Relaxed point defects in Li2Mo3Se3S (P1)

Each is one defect in a periodic cell, named by the atoms that it adds and removes. Nearby atoms may have rearranged, and its site needn't be the most stable one. Unless it was free, the lattice is the bulk crystal's, which may come from another functional.

One Se vacancy (Li16Mo24S8Se23), relaxed in r2SCAN+rVV10:
71
Lattice="5.7054 6.2397 6.7096 -6.8691 7.5088 -6.7313 -0.0929 -14.893 13.6925" pbc="T T T"
Se -6.102 5.338 -4.313
Mo -3.921 5.476 -2.846
Mo -2.98 3.312 -1.684
Se -5.212 4.405 -0.864
Li -1.103 10.823 -0.134
Li -0.52 3.99 -0.032
Li -1.508 7.283 0.328
Li -0.892 0.384 0.412
Se -2.309 2.516 0.831
Mo -4.532 3.642 1.663
Se -2.687 -0.952 1.884
Se -3.249 5.925 1.898
Se 0.186 4.722 2.421
Se -6.132 -2.085 2.457
Mo -3.587 1.494 2.844
Mo -1.755 -3.068 3.081
Mo -2.317 3.801 3.092
Mo 1.114 2.572 3.626
Mo 0.509 9.393 3.58
Mo 2.342 4.826 3.889
Mo -3.976 -1.942 3.96
Li -0.219 -0.525 4.034
Li -0.839 6.361 4.006
Se -1.385 1.672 4.322
Se 2.058 0.432 4.806
Se 1.482 7.258 4.799
Mo 3.242 2.73 5.05
Mo -3.039 -4.105 5.141
S -1.876 -1.904 5.291
S -2.39 4.942 5.328
Se -5.257 -3.015 5.955
Li -0.814 3.171 6.469
Li -0.598 -3.414 6.823
Li 1.858 -0.799 7.001
Li 1.196 5.97 7.008
Li -4.438 -7.544 7.13
Li -1.586 -0.208 7.249
Li -0.968 -7.093 7.281
Se 3.945 1.905 7.528
Se -2.371 -4.919 7.685
S 0.561 0.866 8.192
S 1.168 -6.03 8.259
Mo 1.751 3.008 8.352
Mo -4.595 -3.802 8.513
Se -3.296 -1.519 8.738
Se -2.729 -8.4 8.786
Se 0.152 -2.714 9.276
Mo 2.683 0.862 9.53
Mo -3.651 -5.947 9.706
Mo -1.793 -10.532 9.947
Mo -2.39 -3.636 9.961
Mo 1.06 -4.902 10.446
Mo 0.455 1.977 10.39
Mo 2.349 -2.582 10.716
Li -0.299 -7.962 10.835
Li -0.882 -1.122 10.923
Se 4.835 1.019 10.983
Se -1.477 -5.78 11.153
Se 2.027 -7.016 11.639
Se 1.44 -0.132 11.602
Mo 3.275 -4.742 11.888
S -1.907 -9.375 12.16
Se 1.06 -3.631 12.707
Li 1.824 -8.227 13.855
Se 3.954 -5.535 14.398
S 1.101 -13.484 15.101
S 0.518 -6.607 15.079
Mo 1.702 -4.449 15.227
Mo 2.647 -6.61 16.396
Se 4.807 -6.446 17.833
S 4.342 -9.985 18.906
